Relaxed structures from a DFT study of P at the Σ5 (001) twist grain boundary in bcc Mo

They can include metastable forms and reference structures, such as a clean host or a free molecule. Learned potentials proposed many of the starting structures, and made any amorphous part.

A periodic cell (163 Mo and 1 P atoms), relaxed in r2SCAN with the first 32 atoms held:
164
Lattice="9.9636 0 0 0 9.9636 0 -1.9842 1.9842 26.1971" pbc="T T T"
Mo 8.542 0.077 0
Mo 5.398 1.915 0
Mo 3.56 5.059 0
Mo 0.416 6.897 0
Mo 2.547 2.244 0.391
Mo 6.412 4.729 0.389
Mo 7.529 7.226 0.391
Mo 1.431 9.711 0.389
Mo 3.637 0.346 1.726
Mo 0.344 1.646 1.73
Mo 8.619 5.328 1.726
Mo 5.326 6.629 1.73
Mo 7.367 2.426 1.924
Mo 4.48 3.487 1.946
Mo 1.596 4.55 1.923
Mo 2.384 7.408 1.924
Mo 9.462 8.469 1.946
Mo 6.578 9.532 1.923
Mo 4.986 2.981 24.251
Mo 1.066 5.079 24.274
Mo 3.925 5.868 24.273
Mo 0.004 7.963 24.251
Mo 6.049 10.062 24.274
Mo -1.057 10.85 24.273
Mo 1.845 2.138 24.471
Mo -1.837 3.827 24.467
Mo 6.827 7.12 24.471
Mo 3.145 8.81 24.467
Mo 6.228 4.914 25.808
Mo -1.239 6.03 25.807
Mo 1.246 9.896 25.808
Mo 3.743 11.012 25.807
Mo 8.494 0.503 3.422
Mo 5.462 1.504 3.417
Mo 2.489 2.462 3.404
Mo 9.47 3.494 3.415
Mo 6.485 4.529 3.396
Mo 3.51 5.485 3.417
Mo 0.48 6.488 3.417
Mo 7.473 7.445 3.404
Mo 4.488 8.477 3.409
Mo 1.503 9.512 3.4
Mo 3.496 0.503 4.949
Mo 8.48 5.482 4.947
Mo 5.486 6.501 4.942
Mo 0.502 1.521 4.95
Mo 7.477 2.504 4.988
Mo 4.494 3.502 5
Mo 1.509 4.497 4.996
Mo 2.497 7.487 4.985
Mo 9.479 8.484 5.006
Mo 6.491 9.48 4.995
Mo 6.49 4.508 6.541
Mo 4.499 8.493 6.54
Mo 8.486 0.514 6.567
Mo 5.492 1.517 6.562
Mo 2.504 2.511 6.556
Mo -0.481 3.503 6.557
Mo 3.504 5.499 6.559
Mo 0.51 6.497 6.557
Mo 7.489 7.496 6.555
Mo 1.505 9.491 6.552
Mo 0.512 1.524 8.116
Mo 7.489 2.51 8.117
Mo 4.503 3.502 8.148
Mo 8.482 5.502 8.107
Mo 5.505 6.505 8.081
Mo 2.513 7.505 8.106
Mo 3.501 10.495 8.112
Mo 1.51 4.516 8.157
Mo -0.47 8.484 8.166
Mo 6.5 9.502 8.153
Mo 5.495 1.533 9.712
Mo 2.519 2.567 9.712
Mo -0.449 3.504 9.702
Mo 6.483 4.506 9.668
Mo 3.505 5.481 9.684
Mo 0.518 6.49 9.691
Mo 7.514 7.541 9.698
Mo 4.529 8.516 9.661
Mo 1.5 9.494 9.697
Mo 8.483 10.447 9.722
Mo 5.501 6.524 11.109
Mo 0.56 1.553 11.187
Mo 7.6 2.582 11.184
Mo 8.389 5.406 11.163
Mo 2.661 7.56 11.175
Mo 3.401 10.453 11.183
Mo 4.611 3.467 11.372
Mo 1.425 4.709 11.417
Mo -0.278 8.306 11.393
Mo 6.318 9.64 11.383
P 3.633 5.478 12.5
Mo 7.436 7.726 12.684
Mo 8.55 10.202 12.686
Mo 2.498 2.845 12.782
Mo -0.385 3.044 13.117
Mo 4.617 7.996 13.141
Mo 1.391 9.925 13.147
Mo 6.15 5.037 13.231
Mo 6.732 2.04 13.448
Mo -0.804 5.895 13.471
Mo 1.813 6.935 13.471
Mo 4.226 10.879 13.481
Mo -0.121 8.06 14.811
Mo 6.114 9.802 14.823
Mo 4.877 3.029 14.902
Mo 1.036 4.849 14.908
Mo 1.917 1.86 15.013
Mo 7.924 3.965 14.989
Mo 3.977 5.963 14.95
Mo 6.903 6.868 15.02
Mo 2.969 8.923 15.008
Mo -0.959 11.032 15.025
Mo 6.923 1.966 16.495
Mo -0.03 2.981 16.509
Mo 2.966 3.946 16.464
Mo 5.952 4.936 16.504
Mo -0.988 5.95 16.5
Mo 1.943 6.93 16.497
Mo 4.941 7.935 16.475
Mo 7.952 8.936 16.496
Mo 0.984 9.91 16.5
Mo 4.005 10.917 16.502
Mo -0.022 7.944 18.036
Mo 5.978 9.932 18.043
Mo 1.979 1.958 18.091
Mo 4.959 2.964 18.055
Mo 7.951 3.959 18.087
Mo 0.988 4.953 18.064
Mo 3.969 5.949 18.063
Mo 6.956 6.942 18.085
Mo 2.978 8.932 18.084
Mo -1.007 10.934 18.08
Mo 6.961 1.97 19.636
Mo -0.011 2.966 19.649
Mo 2.979 3.959 19.633
Mo -1.008 5.957 19.646
Mo 1.981 6.953 19.638
Mo 4.971 7.946 19.636
Mo 7.96 8.944 19.64
Mo 0.992 9.938 19.649
Mo 3.977 10.934 19.648
Mo 5.969 4.956 19.651
Mo 1.978 1.976 21.247
Mo 4.975 2.97 21.197
Mo 7.977 3.965 21.248
Mo 0.991 4.968 21.207
Mo 3.979 5.956 21.203
Mo 6.959 6.958 21.249
Mo -0.007 7.952 21.192
Mo 2.994 8.947 21.247
Mo 5.972 9.949 21.2
Mo -1.002 10.938 21.207
Mo 6.97 2 22.775
Mo -0.002 2.976 22.788
Mo 2.992 3.952 22.781
Mo 6.016 4.974 22.799
Mo -1.034 5.96 22.795
Mo 1.989 6.982 22.777
Mo 4.98 7.957 22.782
Mo 7.973 8.933 22.782
Mo 1.033 9.955 22.796
Mo 3.947 10.94 22.797

A periodic cell (163 Mo and 1 P atoms), relaxed in r2SCAN with the first 32 atoms held:
164
Lattice="9.9636 0 0 0 9.9636 0 -1.9842 1.9842 26.1971" pbc="T T T"
Mo 8.542 0.077 0
Mo 5.398 1.915 0
Mo 3.56 5.059 0
Mo 0.416 6.897 0
Mo 2.547 2.244 0.391
Mo 6.412 4.729 0.389
Mo 7.529 7.226 0.391
Mo 1.431 9.711 0.389
Mo 3.637 0.346 1.726
Mo 0.344 1.646 1.73
Mo 8.619 5.328 1.726
Mo 5.326 6.629 1.73
Mo 7.367 2.426 1.924
Mo 4.48 3.487 1.946
Mo 1.596 4.55 1.923
Mo 2.384 7.408 1.924
Mo 9.462 8.469 1.946
Mo 6.578 9.532 1.923
Mo 4.986 2.981 24.251
Mo 1.066 5.079 24.274
Mo 3.925 5.868 24.273
Mo 0.004 7.963 24.251
Mo 6.049 10.062 24.274
Mo -1.057 10.85 24.273
Mo 1.845 2.138 24.471
Mo -1.837 3.827 24.467
Mo 6.827 7.12 24.471
Mo 3.145 8.81 24.467
Mo 6.228 4.914 25.808
Mo -1.239 6.03 25.807
Mo 1.246 9.896 25.808
Mo 3.743 11.012 25.807
Mo 8.482 0.486 3.422
Mo 5.452 1.49 3.416
Mo 2.479 2.445 3.399
Mo 9.457 3.479 3.411
Mo 6.473 4.515 3.401
Mo 3.501 5.469 3.422
Mo 0.47 6.472 3.417
Mo 7.46 7.427 3.403
Mo 4.476 8.461 3.416
Mo 1.492 9.495 3.397
Mo 3.477 0.473 4.946
Mo 0.483 1.491 4.942
Mo 8.46 5.457 4.949
Mo 7.456 2.477 4.987
Mo 4.471 3.47 5.003
Mo 1.489 4.467 4.992
Mo 5.467 6.471 4.95
Mo 2.477 7.456 4.989
Mo 9.453 8.452 5.003
Mo 6.468 9.449 4.998
Mo 9.45 3.465 6.547
Mo 1.477 9.444 6.536
Mo 5.461 1.475 6.557
Mo 2.475 2.467 6.553
Mo 6.457 4.47 6.551
Mo 3.475 5.455 6.564
Mo 0.479 6.454 6.563
Mo 7.456 7.452 6.559
Mo 4.471 8.447 6.558
Mo 8.453 10.432 6.563
Mo 0.468 1.466 8.081
Mo 7.456 2.467 8.113
Mo 1.475 4.467 8.146
Mo 8.45 5.459 8.11
Mo 5.46 6.447 8.117
Mo 2.474 7.438 8.119
Mo 3.462 10.427 8.1
Mo 4.467 3.452 8.157
Mo -0.522 8.429 8.157
Mo 6.448 9.447 8.163
Mo 5.459 1.48 9.69
Mo 2.473 2.488 9.681
Mo -0.504 3.463 9.674
Mo 6.428 4.465 9.696
Mo 3.461 5.401 9.716
Mo 0.483 6.437 9.712
Mo 7.456 7.484 9.72
Mo 4.479 8.439 9.704
Mo 1.449 9.417 9.656
Mo 8.426 10.389 9.703
Mo 0.477 1.446 11.108
Mo 7.551 2.559 11.159
Mo 8.342 5.384 11.187
Mo 5.419 6.413 11.191
Mo 2.575 7.477 11.181
Mo 3.314 10.371 11.179
Mo 4.55 3.257 11.412
Mo 1.373 4.502 11.376
Mo -0.336 8.293 11.383
Mo 6.255 9.626 11.396
P 2.34 2.49 12.504
Mo 7.392 7.729 12.683
Mo 8.505 10.204 12.687
Mo 3.486 5.122 12.784
Mo 6.383 4.914 13.109
Mo 4.593 8.009 13.147
Mo -0.185 2.938 13.217
Mo 1.356 9.947 13.151
Mo 4.168 1.037 13.474
Mo 6.786 2.077 13.469
Mo -0.746 5.931 13.451
Mo 1.759 7.056 13.478
Mo -0.127 8.128 14.829
Mo 6.105 9.872 14.808
Mo 4.947 3.121 14.91
Mo 1.111 4.939 14.897
Mo 2.006 2.005 14.952
Mo 8.026 4.004 14.994
Mo 4.069 6.11 15.01
Mo 6.945 6.9 15.027
Mo 3.017 9.012 15.007
Mo -0.919 11.063 15.02
Mo 6.972 2.016 16.497
Mo 0.033 3.031 16.498
Mo 3.02 4.02 16.464
Mo 6.015 4.987 16.514
Mo -0.938 6.001 16.5
Mo 1.981 7.013 16.497
Mo 5.001 8.021 16.495
Mo 7.996 8.994 16.497
Mo 1.043 9.995 16.481
Mo 4.042 11.002 16.501
Mo 0.006 7.998 18.04
Mo 6.006 9.986 18.04
Mo 2.018 2.014 18.071
Mo 4.996 3.013 18.062
Mo 7.998 4.003 18.09
Mo 1.026 5.003 18.057
Mo 4.01 6.005 18.084
Mo 6.995 6.993 18.088
Mo 3.008 8.994 18.083
Mo -0.968 10.985 18.078
Mo 6.99 2.008 19.638
Mo 0.019 3.006 19.646
Mo 3.007 3.998 19.634
Mo -0.978 5.995 19.646
Mo 2.007 6.995 19.639
Mo 4.998 7.988 19.643
Mo 7.99 8.978 19.64
Mo 1.017 9.979 19.642
Mo 4 10.975 19.646
Mo 6.001 4.996 19.655
Mo 1.998 2.003 21.243
Mo 4.997 3 21.199
Mo 7.996 3.99 21.25
Mo 1.011 4.997 21.204
Mo 3.999 5.984 21.207
Mo 6.979 6.984 21.247
Mo 0.015 7.983 21.192
Mo 3.014 8.972 21.248
Mo 5.992 9.978 21.199
Mo -0.981 10.965 21.208
Mo 6.981 2.013 22.778
Mo 0.01 2.991 22.787
Mo 3.002 3.965 22.779
Mo 6.026 4.988 22.801
Mo -1.023 5.975 22.793
Mo 2 6.996 22.779
Mo 4.991 7.973 22.784
Mo 7.984 8.947 22.781
Mo 1.044 9.971 22.796
Mo 3.958 10.956 22.795

A periodic cell (164 Mo and 1 P atoms), relaxed in r2SCAN with the first 32 atoms held:
165
Lattice="9.9636 0 0 0 9.9636 0 -1.9842 1.9842 26.1971" pbc="T T T"
Mo 8.542 0.077 0
Mo 5.398 1.915 0
Mo 3.56 5.059 0
Mo 0.416 6.897 0
Mo 2.547 2.244 0.391
Mo 6.412 4.729 0.389
Mo 7.529 7.226 0.391
Mo 1.431 9.711 0.389
Mo 3.637 0.346 1.726
Mo 0.344 1.646 1.73
Mo 8.619 5.328 1.726
Mo 5.326 6.629 1.73
Mo 7.367 2.426 1.924
Mo 4.48 3.487 1.946
Mo 1.596 4.55 1.923
Mo 2.384 7.408 1.924
Mo 9.462 8.469 1.946
Mo 6.578 9.532 1.923
Mo 4.986 2.981 24.251
Mo 1.066 5.079 24.274
Mo 3.925 5.868 24.273
Mo 0.004 7.963 24.251
Mo 6.049 10.062 24.274
Mo -1.057 10.85 24.273
Mo 1.845 2.138 24.471
Mo -1.837 3.827 24.467
Mo 6.827 7.12 24.471
Mo 3.145 8.81 24.467
Mo 6.228 4.914 25.808
Mo -1.239 6.03 25.807
Mo 1.246 9.896 25.808
Mo 3.743 11.012 25.807
Mo 8.488 0.495 3.411
Mo 5.457 1.497 3.403
Mo 2.484 2.454 3.389
Mo 9.463 3.485 3.399
Mo 6.481 4.521 3.389
Mo 3.508 5.476 3.407
Mo 0.473 6.477 3.403
Mo 7.466 7.433 3.393
Mo 4.484 8.468 3.395
Mo 1.497 9.505 3.384
Mo 3.487 0.488 4.92
Mo 0.492 1.506 4.929
Mo 8.468 5.469 4.934
Mo 5.478 6.485 4.928
Mo 7.47 2.489 4.974
Mo 4.486 3.485 4.983
Mo 1.497 4.484 4.973
Mo 2.486 7.471 4.96
Mo 9.463 8.466 4.987
Mo 6.482 9.464 4.978
Mo 5.476 1.497 6.527
Mo 2.487 2.492 6.525
Mo 9.464 3.486 6.527
Mo 6.477 4.485 6.522
Mo 3.493 5.471 6.533
Mo 0.494 6.473 6.527
Mo 7.476 7.473 6.538
Mo 4.49 8.467 6.514
Mo 1.487 9.469 6.509
Mo 8.467 10.455 6.545
Mo 2.495 7.47 8.048
Mo 3.48 10.462 8.041
Mo 0.492 1.496 8.07
Mo 7.483 2.488 8.093
Mo 4.492 3.47 8.124
Mo 1.487 4.497 8.121
Mo 8.457 5.48 8.086
Mo 5.482 6.473 8.071
Mo -0.501 8.458 8.13
Mo 6.479 9.472 8.127
Mo 5.484 1.499 9.638
Mo 0.495 6.47 9.639
Mo 4.523 8.468 9.61
Mo 1.457 9.464 9.603
Mo 2.477 2.55 9.66
Mo -0.488 3.481 9.657
Mo 6.468 4.486 9.651
Mo 3.501 5.416 9.664
Mo 7.496 7.515 9.704
Mo 8.446 10.414 9.708
Mo 2.607 7.423 11.011
Mo 3.373 10.504 11.012
Mo 0.481 1.514 11.128
Mo 5.499 6.452 11.128
Mo 7.56 2.57 11.16
Mo 8.381 5.396 11.161
Mo 4.665 3.317 11.379
Mo 1.315 4.65 11.381
Mo -0.273 8.318 11.37
Mo 6.252 9.613 11.376
Mo 2.424 2.764 12.696
Mo 3.554 5.199 12.699
Mo 7.503 7.713 12.653
P 2.986 8.966 12.718
Mo 8.441 10.219 12.654
Mo -0.458 3.051 13.083
Mo 6.438 4.915 13.085
Mo 4.928 7.778 13.392
Mo 1.049 10.154 13.401
Mo 6.702 2.063 13.499
Mo -0.719 5.903 13.499
Mo 1.768 7.031 13.508
Mo 4.215 10.897 13.509
Mo 4.834 3.144 14.836
Mo 1.151 4.817 14.829
Mo -0.145 8.112 14.865
Mo 6.128 9.814 14.859
Mo 1.949 1.94 15.086
Mo 7.975 3.984 15.053
Mo 4.038 6.025 15.085
Mo 6.97 6.868 15.056
Mo 2.993 8.963 15.138
Mo -0.988 11.059 15.057
Mo 6.938 1.985 16.518
Mo -0.013 3.004 16.538
Mo 2.992 3.982 16.549
Mo 5.997 4.961 16.543
Mo -0.954 5.979 16.522
Mo 1.952 6.967 16.524
Mo 7.974 8.963 16.545
Mo 4.032 10.96 16.529
Mo 4.997 7.969 16.576
Mo 0.988 9.959 16.58
Mo 1.997 1.984 18.13
Mo 4.976 2.985 18.067
Mo 7.974 3.98 18.121
Mo 1.007 4.979 18.07
Mo 3.99 5.976 18.122
Mo 6.981 6.96 18.121
Mo -0.01 7.972 18.075
Mo 2.992 8.962 18.139
Mo 5.993 9.956 18.078
Mo -0.994 10.965 18.115
Mo 6.974 1.989 19.663
Mo 0.001 2.988 19.67
Mo 2.993 3.977 19.672
Mo 5.987 4.973 19.675
Mo -0.992 5.974 19.671
Mo 1.992 6.973 19.66
Mo 4.985 7.967 19.685
Mo 7.975 8.959 19.669
Mo 1.002 9.958 19.689
Mo 3.991 10.954 19.67
Mo 4.987 2.985 21.211
Mo 0.999 4.982 21.219
Mo 3.987 5.968 21.228
Mo 0.002 7.966 21.213
Mo 5.983 9.963 21.221
Mo -0.993 10.952 21.226
Mo 1.988 1.99 21.269
Mo 7.986 3.977 21.268
Mo 6.969 6.969 21.266
Mo 3.004 8.959 21.275
Mo 6.977 2.008 22.792
Mo 0.004 2.984 22.799
Mo 2.996 3.957 22.798
Mo 6.021 4.979 22.81
Mo -1.031 5.965 22.809
Mo 1.994 6.989 22.791
Mo 4.986 7.965 22.805
Mo 7.978 8.938 22.797
Mo 1.04 9.963 22.814
Mo 3.953 10.949 22.808

A periodic cell (163 Mo and 1 P atoms), relaxed in r2SCAN with the first 32 atoms held:
164
Lattice="9.9636 0 0 0 9.9636 0 -1.9842 1.9842 26.1971" pbc="T T T"
Mo 8.542 0.077 0
Mo 5.398 1.915 0
Mo 3.56 5.059 0
Mo 0.416 6.897 0
Mo 2.547 2.244 0.391
Mo 6.412 4.729 0.389
Mo 7.529 7.226 0.391
Mo 1.431 9.711 0.389
Mo 3.637 0.346 1.726
Mo 0.344 1.646 1.73
Mo 8.619 5.328 1.726
Mo 5.326 6.629 1.73
Mo 7.367 2.426 1.924
Mo 4.48 3.487 1.946
Mo 1.596 4.55 1.923
Mo 2.384 7.408 1.924
Mo 9.462 8.469 1.946
Mo 6.578 9.532 1.923
Mo 4.986 2.981 24.251
Mo 1.066 5.079 24.274
Mo 3.925 5.868 24.273
Mo 0.004 7.963 24.251
Mo 6.049 10.062 24.274
Mo -1.057 10.85 24.273
Mo 1.845 2.138 24.471
Mo -1.837 3.827 24.467
Mo 6.827 7.12 24.471
Mo 3.145 8.81 24.467
Mo 6.228 4.914 25.808
Mo -1.239 6.03 25.807
Mo 1.246 9.896 25.808
Mo 3.743 11.012 25.807
Mo 8.482 0.485 3.421
Mo 5.455 1.486 3.413
Mo 2.483 2.44 3.4
Mo 9.459 3.477 3.404
Mo 6.474 4.507 3.398
Mo 3.504 5.467 3.417
Mo 0.472 6.468 3.405
Mo 7.457 7.423 3.397
Mo 4.477 8.46 3.412
Mo 1.495 9.494 3.389
Mo 0.486 1.484 4.947
Mo 8.462 5.449 4.949
Mo 3.481 0.47 4.961
Mo 7.46 2.466 4.997
Mo 4.48 3.465 5.006
Mo 1.492 4.457 4.995
Mo 5.471 6.467 4.952
Mo 2.481 7.449 4.991
Mo 9.454 8.446 5.001
Mo 6.468 9.445 5.005
Mo 9.458 3.46 6.541
Mo 6.461 4.452 6.545
Mo 0.478 6.447 6.522
Mo 1.477 9.445 6.503
Mo 5.463 1.457 6.561
Mo 2.485 2.452 6.56
Mo 3.481 5.432 6.554
Mo 7.457 7.448 6.555
Mo 4.479 8.438 6.554
Mo 8.456 10.43 6.57
Mo 0.479 1.452 8.091
Mo 7.464 2.447 8.123
Mo 1.483 4.42 8.144
Mo 8.449 5.439 8.091
Mo 5.475 6.445 8.092
Mo 2.481 7.408 8.081
Mo -0.529 8.423 8.141
Mo 3.47 10.417 8.148
Mo 4.481 3.428 8.159
Mo 6.458 9.442 8.176
Mo 0.494 6.431 9.616
Mo 1.458 9.371 9.552
Mo 5.429 1.438 9.697
Mo 2.507 2.464 9.737
Mo -0.484 3.45 9.684
Mo 6.455 4.453 9.678
Mo 3.475 5.375 9.682
Mo 7.471 7.497 9.725
Mo 4.437 8.406 9.722
Mo 8.438 10.368 9.751
P 2.577 7.259 11.011
Mo 0.521 1.451 11.138
Mo 5.494 6.43 11.143
Mo 7.576 2.548 11.166
Mo 8.381 5.427 11.175
Mo 4.67 3.281 11.391
Mo 1.285 4.645 11.408
Mo 6.159 9.632 11.426
Mo 0.022 8.251 11.52
Mo 2.942 9.764 11.607
Mo 2.452 2.742 12.644
Mo 3.549 5.254 12.624
Mo 7.547 7.769 12.597
Mo 8.485 10.204 12.639
Mo -0.388 3.032 13.108
Mo 6.421 5.002 13.126
Mo 4.864 7.897 13.259
Mo 1.914 7.253 13.357
Mo 4.192 10.934 13.43
Mo 6.751 2.084 13.469
Mo -0.693 5.971 13.461
Mo 1.09 10.202 13.473
Mo 4.859 3.182 14.794
Mo 1.187 4.938 14.774
Mo -0.068 8.122 14.843
Mo 6.101 9.88 14.81
Mo 3.017 9.053 14.943
Mo 8.005 4.041 15.011
Mo 4.052 6.11 14.997
Mo 6.981 6.941 14.994
Mo -0.98 11.086 15.045
Mo 1.982 2.034 15.082
Mo 6.953 2.035 16.492
Mo 0.003 3.059 16.512
Mo 3.011 4.047 16.502
Mo 6.009 5.015 16.494
Mo -0.932 6.026 16.493
Mo 1.986 7.034 16.461
Mo 4.997 8.025 16.497
Mo 7.989 9.003 16.493
Mo 4.038 11.003 16.498
Mo 1.014 10.002 16.554
Mo 4.988 3.028 18.034
Mo 1.025 5.028 18.037
Mo 0.01 8.01 18.048
Mo 6.002 9.996 18.043
Mo 2.008 2.027 18.106
Mo 7.986 4.021 18.088
Mo 4.005 6.023 18.072
Mo 6.993 7.003 18.082
Mo 3.007 9.003 18.073
Mo -0.982 10.996 18.095
Mo 6.981 2.02 19.639
Mo 0.011 3.018 19.648
Mo 3.006 4.01 19.643
Mo 5.998 5.007 19.646
Mo -0.98 6.006 19.648
Mo 2.006 7.005 19.629
Mo 4.995 7.997 19.646
Mo 7.985 8.988 19.638
Mo 3.999 10.984 19.644
Mo 1.015 9.987 19.668
Mo 4.994 3.008 21.191
Mo 7.992 3.998 21.25
Mo 1.008 5.005 21.198
Mo 3.996 5.991 21.203
Mo 6.976 6.99 21.242
Mo 0.011 7.987 21.196
Mo 3.012 8.978 21.247
Mo 5.99 9.984 21.2
Mo -0.987 10.972 21.21
Mo 1.994 2.01 21.251
Mo 6.979 2.018 22.78
Mo 0.009 2.996 22.788
Mo 3.001 3.969 22.783
Mo 6.023 4.993 22.798
Mo -1.027 5.978 22.797
Mo 1.998 6.998 22.776
Mo 4.989 7.976 22.786
Mo 7.982 8.95 22.782
Mo 1.044 9.974 22.804
Mo 3.957 10.961 22.795

A periodic cell (163 Mo and 1 P atoms), relaxed in r2SCAN with the first 32 atoms held:
164
Lattice="9.9636 0 0 0 9.9636 0 -1.9842 1.9842 26.1971" pbc="T T T"
Mo 8.542 0.077 0
Mo 5.398 1.915 0
Mo 3.56 5.059 0
Mo 0.416 6.897 0
Mo 2.547 2.244 0.391
Mo 6.412 4.729 0.389
Mo 7.529 7.226 0.391
Mo 1.431 9.711 0.389
Mo 3.637 0.346 1.726
Mo 0.344 1.646 1.73
Mo 8.619 5.328 1.726
Mo 5.326 6.629 1.73
Mo 7.367 2.426 1.924
Mo 4.48 3.487 1.946
Mo 1.596 4.55 1.923
Mo 2.384 7.408 1.924
Mo 9.462 8.469 1.946
Mo 6.578 9.532 1.923
Mo 4.986 2.981 24.251
Mo 1.066 5.079 24.274
Mo 3.925 5.868 24.273
Mo 0.004 7.963 24.251
Mo 6.049 10.062 24.274
Mo -1.057 10.85 24.273
Mo 1.845 2.138 24.471
Mo -1.837 3.827 24.467
Mo 6.827 7.12 24.471
Mo 3.145 8.81 24.467
Mo 6.228 4.914 25.808
Mo -1.239 6.03 25.807
Mo 1.246 9.896 25.808
Mo 3.743 11.012 25.807
Mo 8.494 0.505 3.416
Mo 5.46 1.508 3.406
Mo 2.486 2.464 3.399
Mo 9.47 3.499 3.409
Mo 6.484 4.532 3.392
Mo 3.509 5.489 3.418
Mo 0.479 6.491 3.414
Mo 7.471 7.444 3.403
Mo 4.486 8.48 3.4
Mo 1.502 9.514 3.398
Mo 3.491 0.512 4.949
Mo 5.484 6.505 4.947
Mo 0.499 1.524 4.951
Mo 7.474 2.512 4.988
Mo 4.49 3.512 5.001
Mo 1.502 4.505 4.999
Mo 8.477 5.491 4.957
Mo 2.493 7.493 5
Mo 9.477 8.486 5.012
Mo 6.489 9.484 4.995
Mo 5.492 1.524 6.522
Mo 2.499 2.534 6.545
Mo 6.483 4.514 6.536
Mo 4.498 8.492 6.506
Mo 1.498 9.5 6.549
Mo 8.486 0.518 6.564
Mo -0.483 3.522 6.55
Mo 3.495 5.515 6.566
Mo 0.508 6.514 6.562
Mo 7.487 7.499 6.561
Mo 0.498 1.526 8.091
Mo 7.488 2.53 8.097
Mo 4.494 3.548 8.146
Mo 8.475 5.521 8.116
Mo 5.494 6.519 8.091
Mo 6.508 9.509 8.138
Mo 3.496 10.524 8.073
Mo 1.496 4.54 8.155
Mo 2.507 7.517 8.157
Mo -0.478 8.487 8.18
Mo 5.483 1.541 9.616
Mo 4.522 8.56 9.555
Mo 2.502 2.596 9.677
Mo -0.476 3.516 9.685
Mo 6.463 4.52 9.679
Mo 3.469 5.504 9.739
Mo 0.55 6.534 9.698
Mo 7.502 7.563 9.746
Mo 1.545 9.528 9.717
Mo 8.469 10.434 9.728
P 3.403 10.681 11.008
Mo 0.486 1.54 11.142
Mo 5.458 6.52 11.138
Mo 7.558 2.542 11.172
Mo 8.363 5.421 11.167
Mo 4.693 3.328 11.405
Mo 1.309 4.687 11.391
Mo -0.175 8.3 11.428
Mo 5.958 9.68 11.521
Mo 3.044 8.188 11.619
Mo 2.43 2.714 12.622
Mo 3.527 5.228 12.646
Mo 7.46 7.731 12.636
Mo 8.398 10.166 12.597
Mo -0.434 2.968 13.126
Mo 6.372 4.939 13.109
Mo 1.119 10.036 13.265
Mo 1.792 6.999 13.425
Mo 4.071 10.68 13.357
Mo 6.678 2.003 13.46
Mo -0.766 5.889 13.468
Mo 4.897 7.732 13.472
Mo 4.797 3.029 14.777
Mo 1.126 4.786 14.791
Mo -0.117 8.053 14.813
Mo 6.051 9.811 14.84
Mo 2.968 8.879 14.943
Mo 1.934 1.859 14.998
Mo 7.944 3.929 15.009
Mo 6.966 6.845 15.044
Mo -0.996 10.99 14.994
Mo 4.005 5.934 15.081
Mo 6.917 1.941 16.489
Mo -0.025 2.952 16.487
Mo 2.974 3.92 16.503
Mo 5.982 4.908 16.517
Mo -0.968 5.932 16.496
Mo 1.946 6.928 16.493
Mo 4.97 7.93 16.549
Mo 7.957 8.926 16.494
Mo 0.986 9.906 16.502
Mo 3.998 10.896 16.465
Mo 4.959 2.938 18.034
Mo 0.996 4.939 18.036
Mo -0.019 7.936 18.039
Mo 1.981 1.94 18.08
Mo 7.962 3.941 18.086
Mo 3.979 5.935 18.097
Mo 6.969 6.931 18.102
Mo 2.977 8.922 18.072
Mo 5.973 9.921 18.051
Mo -1.006 10.923 18.075
Mo 6.963 1.959 19.639
Mo -0.009 2.955 19.639
Mo 2.98 3.946 19.644
Mo -0.999 5.946 19.648
Mo 1.983 6.944 19.635
Mo 7.964 8.932 19.638
Mo 3.977 10.924 19.637
Mo 5.977 4.944 19.654
Mo 4.973 7.939 19.662
Mo 0.993 9.928 19.652
Mo 1.98 1.968 21.244
Mo 4.977 2.961 21.191
Mo 7.98 3.957 21.247
Mo 0.993 4.959 21.198
Mo 3.981 5.947 21.211
Mo -0.005 7.945 21.193
Mo 2.996 8.94 21.246
Mo 5.975 9.943 21.203
Mo -1 10.931 21.203
Mo 6.963 6.95 21.25
Mo 6.973 1.998 22.779
Mo 0.001 2.972 22.784
Mo 2.992 3.946 22.785
Mo 6.017 4.969 22.799
Mo -1.032 5.955 22.799
Mo 1.989 6.978 22.776
Mo 4.981 7.954 22.79
Mo 7.974 8.93 22.783
Mo 1.035 9.951 22.798
Mo 3.949 10.938 22.794
